Relaxed structures from a DFT study of MeCHO adsorbed on TiN(111), with a full layer of O in the places of the next N

They can include metastable forms and reference structures, such as a clean host or a free molecule. Learned potentials proposed many of the starting structures, and made any amorphous part.

A slab (C2H4N36O25Ti48), relaxed in r2SCAN+rVV10 with the first 48 atoms held:
115
Lattice="10.3475 0 0 -5.1737 8.9612 0 0 0 30" pbc="T T F"
O 1.725 0 5
O 6.898 0 5
O -0.862 1.494 5
O 4.311 1.494 5
O 1.725 2.987 5
O 6.898 2.987 5
O -0.862 4.481 5
O 4.311 4.481 5
O -3.449 5.974 5
O 1.725 5.974 5
O -0.862 7.468 5
O 4.311 7.468 5
Ti 3.449 0 5.95
Ti 8.623 0 5.95
Ti 0.862 1.494 5.95
Ti 6.036 1.494 5.95
Ti -1.725 2.987 5.95
Ti 3.449 2.987 5.95
Ti 0.862 4.481 5.95
Ti 6.036 4.481 5.95
Ti -1.725 5.974 5.95
Ti 3.449 5.974 5.95
Ti -4.311 7.468 5.95
Ti 0.862 7.468 5.95
N 0 0 7.17
N 5.174 0 7.17
N 2.587 1.494 7.17
N 7.761 1.494 7.17
N 0 2.987 7.17
N 5.174 2.987 7.17
N -2.587 4.481 7.17
N 2.587 4.481 7.17
N 0 5.974 7.17
N 5.174 5.974 7.17
N -2.587 7.468 7.17
N 2.587 7.468 7.17
Ti 1.725 0 8.389
Ti 6.898 0 8.389
Ti -0.862 1.494 8.389
Ti 4.311 1.494 8.389
Ti 1.725 2.987 8.389
Ti 6.898 2.987 8.389
Ti -0.862 4.481 8.389
Ti 4.311 4.481 8.389
Ti -3.449 5.974 8.389
Ti 1.725 5.974 8.389
Ti -0.862 7.468 8.389
Ti 4.311 7.468 8.389
N 3.447 0.007 9.613
N 8.63 0.004 9.613
N 0.864 1.495 9.605
N 6.022 1.495 9.595
N -1.718 2.989 9.614
N 3.443 2.983 9.616
N 0.861 4.475 9.616
N 6.037 4.482 9.617
N -1.717 5.964 9.596
N 3.456 5.987 9.595
N -4.312 7.475 9.613
N 0.863 7.47 9.616
Ti 5.164 0.023 10.834
Ti 7.72 1.497 10.779
Ti 5.161 2.971 10.825
Ti -2.565 4.485 10.832
Ti 2.608 4.52 10.781
Ti -0.009 5.959 10.824
Ti 5.163 6 10.824
Ti -2.564 7.436 10.782
Ti 2.612 7.472 10.823
Ti 0.028 0.048 10.878
Ti 2.539 1.497 10.878
Ti 0.027 2.946 10.875
N 9.434 1.499 12.014
N 1.752 3.033 12.022
N -3.421 8.922 12.019
N 6.89 0.007 12.054
N 4.317 1.497 12.06
N 6.891 2.984 12.058
N -0.864 4.488 12.058
N 4.311 4.492 12.056
N -3.439 5.971 12.056
N 1.736 5.98 12.055
N -0.862 7.46 12.061
N 4.31 7.464 12.053
Ti 3.415 0.01 13.216
Ti 8.643 0.038 13.192
Ti -1.694 2.96 13.213
Ti 3.412 2.987 13.217
Ti 0.883 4.448 13.214
Ti -4.286 7.502 13.198
Ti 6.05 4.489 13.337
Ti 0.866 7.482 13.333
Ti 6.049 1.51 13.358
Ti -1.717 5.997 13.369
Ti 3.449 5.974 13.368
O 5.191 0.001 14.226
O 7.763 1.494 14.249
O 5.188 2.995 14.225
O -2.593 4.492 14.224
O 2.588 4.488 14.239
O -0.001 5.987 14.225
O 5.166 5.965 14.227
O -2.59 7.467 14.242
O 2.584 7.46 14.233
O 2.624 1.497 14.388
O -0.014 3.008 14.361
O 5.159 8.941 14.352
Ti 0.864 1.484 14.847
H 8.369 0.85 16.393
H 4.026 8.304 16.634
O 0.641 1.442 16.78
C 8.921 0.272 17.149
C -0.221 0.99 17.578
H 8.273 0.04 17.991
H -0.019 1.159 18.64

A slab (C2H4N36O25Ti48), relaxed in r2SCAN+rVV10 with the first 48 atoms held:
115
Lattice="10.3475 0 0 -5.1737 8.9612 0 0 0 30" pbc="T T F"
O 1.725 0 5
O 6.898 0 5
O -0.862 1.494 5
O 4.311 1.494 5
O 1.725 2.987 5
O 6.898 2.987 5
O -0.862 4.481 5
O 4.311 4.481 5
O -3.449 5.974 5
O 1.725 5.974 5
O -0.862 7.468 5
O 4.311 7.468 5
Ti 3.449 0 5.95
Ti 8.623 0 5.95
Ti 0.862 1.494 5.95
Ti 6.036 1.494 5.95
Ti -1.725 2.987 5.95
Ti 3.449 2.987 5.95
Ti 0.862 4.481 5.95
Ti 6.036 4.481 5.95
Ti -1.725 5.974 5.95
Ti 3.449 5.974 5.95
Ti -4.311 7.468 5.95
Ti 0.862 7.468 5.95
N 0 0 7.17
N 5.174 0 7.17
N 2.587 1.494 7.17
N 7.761 1.494 7.17
N 0 2.987 7.17
N 5.174 2.987 7.17
N -2.587 4.481 7.17
N 2.587 4.481 7.17
N 0 5.974 7.17
N 5.174 5.974 7.17
N -2.587 7.468 7.17
N 2.587 7.468 7.17
Ti 1.725 0 8.389
Ti 6.898 0 8.389
Ti -0.862 1.494 8.389
Ti 4.311 1.494 8.389
Ti 1.725 2.987 8.389
Ti 6.898 2.987 8.389
Ti -0.862 4.481 8.389
Ti 4.311 4.481 8.389
Ti -3.449 5.974 8.389
Ti 1.725 5.974 8.389
Ti -0.862 7.468 8.389
Ti 4.311 7.468 8.389
N 8.63 0.001 9.614
N 0.861 1.487 9.616
N 6.038 1.495 9.617
N -1.717 2.976 9.595
N 3.456 3 9.595
N 0.863 4.482 9.617
N 6.035 4.488 9.614
N -1.727 5.981 9.613
N 3.456 5.977 9.614
N -4.312 7.47 9.606
N 0.85 7.469 9.595
N -1.73 8.958 9.616
Ti 2.608 1.532 10.783
Ti 7.786 1.495 10.833
Ti -0.01 2.968 10.825
Ti 5.164 3.009 10.824
Ti -2.565 4.447 10.781
Ti 2.612 4.483 10.824
Ti -0.008 5.995 10.829
Ti 2.548 7.471 10.784
Ti -0.01 8.945 10.821
Ti 5.201 6.022 10.879
Ti -2.637 7.472 10.873
Ti -5.147 8.922 10.879
N 1.747 0.043 12.025
N -3.421 5.933 12.016
N 4.266 7.473 12.024
N -0.864 1.501 12.06
N 4.31 1.507 12.053
N 1.735 2.992 12.055
N 6.908 2.985 12.055
N -0.862 4.472 12.057
N 4.309 4.477 12.055
N 1.717 5.983 12.056
N -0.854 7.47 12.054
N 1.717 8.958 12.06
Ti 3.415 0.008 13.205
Ti 0.882 1.47 13.214
Ti 6.058 4.519 13.204
Ti -1.76 5.984 13.206
Ti 3.469 6.013 13.204
Ti 3.474 8.939 13.217
Ti 6.048 1.504 13.329
Ti 0.863 4.498 13.329
Ti -1.718 3.007 13.361
Ti 3.449 2.989 13.375
Ti 0.878 7.485 13.368
O 5.184 0.004 14.222
O 2.592 1.498 14.239
O 7.751 1.509 14.226
O -0.003 3.005 14.225
O 5.166 2.975 14.228
O 2.58 4.468 14.225
O 0.011 5.976 14.225
O 2.585 7.465 14.242
O -2.589 4.485 14.254
O -0.027 0.05 14.403
O 5.162 5.949 14.35
O -2.551 7.467 14.352
Ti -4.313 7.479 14.792
H -3.076 5.382 16.492
O -4.103 7.119 16.723
C -3.512 6.113 17.186
C -3.392 5.899 18.636
H 6.514 4.931 18.897
H -2.333 5.824 18.905
H 6.477 6.698 19.197

A slab (C2H4N36O25Ti48), relaxed in r2SCAN+rVV10 with the first 48 atoms held:
115
Lattice="10.3475 0 0 -5.1737 8.9612 0 0 0 30" pbc="T T F"
O 1.725 0 5
O 6.898 0 5
O -0.862 1.494 5
O 4.311 1.494 5
O 1.725 2.987 5
O 6.898 2.987 5
O -0.862 4.481 5
O 4.311 4.481 5
O -3.449 5.974 5
O 1.725 5.974 5
O -0.862 7.468 5
O 4.311 7.468 5
Ti 3.449 0 5.95
Ti 8.623 0 5.95
Ti 0.862 1.494 5.95
Ti 6.036 1.494 5.95
Ti -1.725 2.987 5.95
Ti 3.449 2.987 5.95
Ti 0.862 4.481 5.95
Ti 6.036 4.481 5.95
Ti -1.725 5.974 5.95
Ti 3.449 5.974 5.95
Ti -4.311 7.468 5.95
Ti 0.862 7.468 5.95
N 0 0 7.17
N 5.174 0 7.17
N 2.587 1.494 7.17
N 7.761 1.494 7.17
N 0 2.987 7.17
N 5.174 2.987 7.17
N -2.587 4.481 7.17
N 2.587 4.481 7.17
N 0 5.974 7.17
N 5.174 5.974 7.17
N -2.587 7.468 7.17
N 2.587 7.468 7.17
Ti 1.725 0 8.389
Ti 6.898 0 8.389
Ti -0.862 1.494 8.389
Ti 4.311 1.494 8.389
Ti 1.725 2.987 8.389
Ti 6.898 2.987 8.389
Ti -0.862 4.481 8.389
Ti 4.311 4.481 8.389
Ti -3.449 5.974 8.389
Ti 1.725 5.974 8.389
Ti -0.862 7.468 8.389
Ti 4.311 7.468 8.389
N 3.449 0.002 9.611
N 8.624 0.002 9.611
N 0.863 1.495 9.611
N 6.037 1.494 9.608
N -1.723 2.987 9.607
N 3.45 2.989 9.607
N 0.864 4.482 9.609
N 6.037 4.482 9.609
N -1.724 5.976 9.61
N 3.45 5.976 9.61
N -4.311 7.47 9.609
N 0.862 7.469 9.607
Ti 0.004 0 10.821
Ti 5.178 0 10.82
Ti 2.59 1.5 10.819
Ti 7.762 1.5 10.822
Ti -0.002 2.991 10.821
Ti 5.173 2.988 10.818
Ti -2.582 4.478 10.815
Ti 2.591 4.48 10.82
Ti 0.003 5.978 10.82
Ti 5.177 5.98 10.819
Ti -2.589 7.469 10.82
Ti 2.584 7.47 10.817
N 6.9 0.001 12.059
N -0.861 1.497 12.059
N 4.312 1.497 12.058
N 1.727 2.989 12.059
N 6.902 2.988 12.055
N -0.862 4.482 12.058
N 4.309 4.482 12.055
N -3.45 5.983 12.057
N 1.726 5.978 12.058
N -0.859 7.471 12.056
N 4.318 7.47 12.062
N -3.451 8.959 12.064
Ti 3.457 0.014 13.296
Ti 8.622 0.016 13.299
Ti 0.871 1.512 13.301
Ti 6.041 1.506 13.296
Ti -1.719 3.002 13.308
Ti 3.458 3.001 13.311
Ti 0.87 4.494 13.296
Ti 6.044 4.487 13.272
Ti -1.713 5.978 13.286
Ti 3.454 5.987 13.297
Ti 0.867 7.479 13.31
Ti -4.305 7.484 13.354
O -0.002 0.005 14.221
O 5.175 0 14.229
O 2.59 1.497 14.227
O 7.76 1.499 14.23
O -0.001 2.99 14.23
O 5.175 2.99 14.231
O 2.59 4.481 14.23
O 7.758 4.483 14.232
O 0.001 5.978 14.23
O 5.175 5.969 14.22
O -2.581 7.464 14.222
O 2.586 7.468 14.226
H 6.133 4.214 16.563
H -2.669 6.171 16.826
O 6.035 7.328 16.768
C 6.574 6.262 16.933
C 5.864 4.995 17.281
H 4.786 5.141 17.303
H 6.218 4.645 18.256

A slab (C2H4N36O25Ti48), relaxed in rev-vdW-DF2 with the first 48 atoms held:
115
Lattice="10.362 0 0 -5.181 8.9737 0 0 0 30.042" pbc="T T F"
O 1.727 0 5.007
O 6.908 0 5.007
O -0.863 1.496 5.007
O 4.317 1.496 5.007
O 1.727 2.991 5.007
O 6.908 2.991 5.007
O -0.863 4.487 5.007
O 4.317 4.487 5.007
O -3.454 5.982 5.007
O 1.727 5.982 5.007
O -0.863 7.479 5.007
O 4.317 7.479 5.007
Ti 3.454 0 5.958
Ti 8.635 0 5.958
Ti 0.863 1.496 5.958
Ti 6.045 1.496 5.958
Ti -1.727 2.991 5.958
Ti 3.454 2.991 5.958
Ti 0.863 4.487 5.958
Ti 6.045 4.487 5.958
Ti -1.727 5.982 5.958
Ti 3.454 5.982 5.958
Ti -4.317 7.479 5.958
Ti 0.863 7.479 5.958
N 0 0 7.18
N 5.181 0 7.18
N 2.591 1.496 7.18
N 7.772 1.496 7.18
N 0 2.991 7.18
N 5.181 2.991 7.18
N -2.591 4.487 7.18
N 2.591 4.487 7.18
N 0 5.982 7.18
N 5.181 5.982 7.18
N -2.591 7.479 7.18
N 2.591 7.479 7.18
Ti 1.727 0 8.401
Ti 6.908 0 8.401
Ti -0.863 1.496 8.401
Ti 4.317 1.496 8.401
Ti 1.727 2.991 8.401
Ti 6.908 2.991 8.401
Ti -0.863 4.487 8.401
Ti 4.317 4.487 8.401
Ti -3.454 5.982 8.401
Ti 1.727 5.982 8.401
Ti -0.863 7.479 8.401
Ti 4.317 7.479 8.401
N 3.452 0.007 9.626
N 8.642 0.004 9.626
N 0.866 1.498 9.619
N 6.03 1.498 9.608
N -1.72 2.993 9.627
N 3.449 2.988 9.629
N 0.862 4.481 9.629
N 6.045 4.489 9.63
N -1.719 5.972 9.609
N 3.461 5.995 9.608
N -4.318 7.486 9.626
N 0.864 7.481 9.629
Ti 5.172 0.021 10.848
Ti 7.733 1.499 10.795
Ti 5.17 2.978 10.84
Ti -2.571 4.491 10.846
Ti 2.611 4.525 10.798
Ti -0.007 5.969 10.84
Ti 5.172 6.006 10.839
Ti -2.569 7.448 10.798
Ti 2.613 7.483 10.839
Ti 0.026 0.045 10.888
Ti 2.546 1.499 10.889
Ti 0.026 2.954 10.886
N 9.452 1.501 12.03
N 1.752 3.034 12.039
N -3.428 8.938 12.036
N 6.9 0.007 12.069
N 4.322 1.499 12.075
N 6.901 2.989 12.072
N -0.865 4.494 12.072
N 4.317 4.498 12.071
N -3.444 5.98 12.071
N 1.737 5.988 12.07
N -0.863 7.471 12.076
N 4.317 7.476 12.068
Ti 3.42 0.008 13.234
Ti 8.653 0.039 13.21
Ti -1.699 2.963 13.23
Ti 3.416 2.994 13.236
Ti 0.885 4.456 13.232
Ti -4.29 7.511 13.217
Ti 6.055 1.511 13.371
Ti 6.056 4.496 13.355
Ti -1.72 6.003 13.382
Ti 3.454 5.984 13.381
Ti 0.867 7.492 13.352
O 5.196 0.001 14.253
O 7.775 1.496 14.273
O 5.194 2.998 14.252
O -2.595 4.497 14.252
O 2.591 4.493 14.265
O -0.001 5.994 14.252
O 5.174 5.976 14.254
O -2.594 7.479 14.267
O 2.589 7.473 14.259
O 2.626 1.499 14.414
O -0.013 3.01 14.386
O 5.168 8.958 14.377
Ti 0.865 1.488 14.895
H 8.344 0.903 16.467
H 3.984 8.345 16.693
O 0.638 1.451 16.838
C 8.903 0.31 17.219
C -0.237 1.015 17.644
H 8.256 0.08 18.072
H -0.03 1.189 18.712

A slab (C2H4N36O25Ti48), relaxed in vdW-DF2 with the first 48 atoms held:
115
Lattice="10.6041 0 0 -5.3021 9.1834 0 0 0 30.744" pbc="T T F"
O 1.768 0 5.124
O 7.069 0 5.124
O -0.883 1.531 5.124
O 4.418 1.531 5.124
O 1.768 3.061 5.124
O 7.069 3.061 5.124
O -0.883 4.592 5.124
O 4.418 4.592 5.124
O -3.535 6.122 5.124
O 1.768 6.122 5.124
O -0.883 7.653 5.124
O 4.418 7.653 5.124
Ti 3.534 0 6.098
Ti 8.837 0 6.098
Ti 0.883 1.531 6.098
Ti 6.186 1.531 6.098
Ti -1.768 3.061 6.098
Ti 3.534 3.061 6.098
Ti 0.883 4.592 6.098
Ti 6.186 4.592 6.098
Ti -1.768 6.122 6.098
Ti 3.534 6.122 6.098
Ti -4.418 7.653 6.098
Ti 0.883 7.653 6.098
N 0 0 7.348
N 5.302 0 7.348
N 2.651 1.531 7.348
N 7.953 1.531 7.348
N 0 3.061 7.348
N 5.302 3.061 7.348
N -2.651 4.592 7.348
N 2.651 4.592 7.348
N 0 6.122 7.348
N 5.302 6.122 7.348
N -2.651 7.653 7.348
N 2.651 7.653 7.348
Ti 1.768 0 8.597
Ti 7.069 0 8.597
Ti -0.883 1.531 8.597
Ti 4.418 1.531 8.597
Ti 1.768 3.061 8.597
Ti 7.069 3.061 8.597
Ti -0.883 4.592 8.597
Ti 4.418 4.592 8.597
Ti -3.535 6.122 8.597
Ti 1.768 6.122 8.597
Ti -0.883 7.653 8.597
Ti 4.418 7.653 8.597
N 8.84 0.004 9.85
N 0.885 1.532 9.836
N 6.171 1.533 9.827
N -1.759 6.112 9.828
N 3.541 6.135 9.826
N 3.534 0.004 9.851
N -1.764 3.063 9.851
N 3.531 3.059 9.853
N 0.883 4.588 9.853
N 6.186 4.593 9.857
N -4.418 7.658 9.85
N 0.883 7.654 9.857
Ti 5.294 0.034 11.102
Ti 0.038 0.065 11.149
Ti 7.896 1.533 11.052
Ti 0.036 3.004 11.149
Ti 5.289 3.033 11.095
Ti -2.622 4.604 11.101
Ti 2.681 4.646 11.057
Ti -0.02 6.101 11.094
Ti 5.279 6.152 11.092
Ti -2.622 7.606 11.055
Ti 2.684 7.649 11.091
Ti 2.584 1.533 11.153
N 7.061 0.011 12.348
N 9.657 1.535 12.294
N 1.801 3.117 12.302
N -3.521 6.122 12.35
N 4.418 7.652 12.348
N -3.501 9.134 12.299
N 4.421 1.534 12.356
N 7.06 3.051 12.353
N -0.884 4.597 12.354
N 4.413 4.606 12.351
N 1.782 6.126 12.35
N -0.889 7.641 12.356
Ti 3.492 0.022 13.53
Ti 8.87 0.04 13.507
Ti -1.722 3.033 13.527
Ti 3.485 3.046 13.533
Ti 0.895 4.542 13.529
Ti -4.399 7.7 13.513
Ti 6.196 4.602 13.624
Ti 0.888 7.666 13.622
Ti 6.203 1.548 13.777
Ti -1.763 6.148 13.788
Ti 3.528 6.112 13.786
O 5.326 0.011 14.562
O 7.95 1.531 14.591
O 5.321 3.06 14.564
O -2.652 4.614 14.562
O 2.653 4.602 14.585
O -0.012 6.136 14.565
O 5.284 6.115 14.565
O -2.652 7.649 14.585
O 2.654 7.637 14.569
O 0 0.011 14.69
O 2.658 1.534 14.73
O 0.002 3.052 14.696
Ti 0.885 1.519 15.282
H 8.562 0.958 16.964
O 0.647 1.483 17.249
H 4.075 8.606 17.154
C 9.137 0.356 17.681
C -0.219 1.059 18.084
H 8.519 0.13 18.548
H 0.006 1.237 19.137
